Relaxed surfaces of TiGe2O6 (C2/c)

Miller indices refer to the conventional cell with roughly a = 10.0 Å, b = 8.9 Å, c = 5.6 Å, beta = 109.9°. A slab's termination, or an adsorbate's site, needn't be the most stable one. Unless it was free, the lattice is the bulk crystal's, which may come from another functional.

A (110) slab (8 Ge, 24 O and 4 Ti atoms), relaxed in r2SCAN:
36
Lattice="5.5536 0 0 1.6919 6.4608 0 0 0 27.0944" pbc="T T F"
O 3.14 0.699 7.25
O 3.743 3.813 7.446
Ti 4.026 5.614 7.979
Ge 3.349 2.23 8.142
O 2.438 6.296 8.472
O 1.81 2.458 8.966
O 4.587 1.972 9.364
Ge 0.613 1.289 9.469
O 4.868 5.611 9.548
O 0.87 0.77 11.138
Ge 4.793 4.89 11.133
O 3.382 3.889 11.186
O 6.173 3.853 11.179
Ge 2.001 3.878 12.229
O 4.748 6.121 12.395
Ti 1.397 0.647 12.85
O 2.002 2.377 13.112
O 1.985 5.34 13.216
O 5.26 1.121 13.879
O 5.243 4.084 13.982
Ti 5.848 5.813 14.244
O 2.497 0.34 14.699
Ge 5.244 2.583 14.865
O 1.072 2.608 15.915
O 3.864 2.572 15.908
Ge 2.453 1.571 15.961
O 6.376 5.691 15.957
O 2.377 0.849 17.546
Ge 6.632 5.172 17.625
O 2.659 4.489 17.731
O 5.435 4.003 18.128
O 4.807 0.165 18.623
Ge 3.896 4.23 18.953
Ti 3.22 0.847 19.115
O 3.503 2.648 19.649
O 4.106 5.761 19.844

A (100) slab (12 Ge, 36 O and 6 Ti atoms), relaxed in r2SCAN with the first 24 atoms held:
54
Lattice="5.5536 0 0 0 8.8907 0 0 0 28.5116" pbc="T T F"
O 0.753 3.84 11.785
O 3.53 5.051 11.785
O 4.627 0.206 12.038
O 1.85 8.685 12.038
O 2.983 2.401 12.106
O 0.206 6.49 12.106
Ge 3.127 0.765 12.697
Ge 0.35 8.125 12.697
Ge 0.734 3.68 13.544
Ge 3.511 5.211 13.544
O 0.879 2.045 14.135
O 3.656 6.846 14.135
O 4.789 4.239 14.203
O 2.012 4.651 14.203
O 3.108 0.606 14.456
O 0.332 8.285 14.456
Ti 1.388 0.906 15.465
Ti 4.165 7.984 15.465
O 5.222 0.606 16.473
O 2.445 8.285 16.473
O 3.542 4.239 16.727
O 0.765 4.651 16.727
O 1.898 2.045 16.794
O 4.674 6.846 16.794
O 5.16 3.982 7.105
O 2.383 4.909 7.105
O 2.948 2.19 7.256
O 0.171 6.7 7.256
Ge 3.556 3.766 7.764
Ge 0.779 5.125 7.764
O 0.651 0.363 8.168
O 3.428 8.528 8.168
Ge 2.295 0.968 8.34
Ge 5.072 7.923 8.34
O 3.739 4.067 9.512
O 0.963 4.824 9.512
O 2.042 1.969 9.758
O 4.819 6.922 9.758
Ti 2.364 3.436 10.75
Ti 5.141 5.455 10.75
Ge 2.041 3.668 17.333
Ge 4.817 5.223 17.333
Ge 5.191 0.813 18.268
Ge 2.414 8.078 18.268
O 3.709 0.161 18.906
O 0.932 8.73 18.906
O 5.272 2.401 18.996
O 2.496 6.489 18.996
O 2.045 3.7 19.076
O 4.822 5.191 19.076
Ti 5.536 3.869 20.149
Ti 2.759 5.022 20.149
O 4.053 4.063 21.128
O 1.276 4.828 21.128
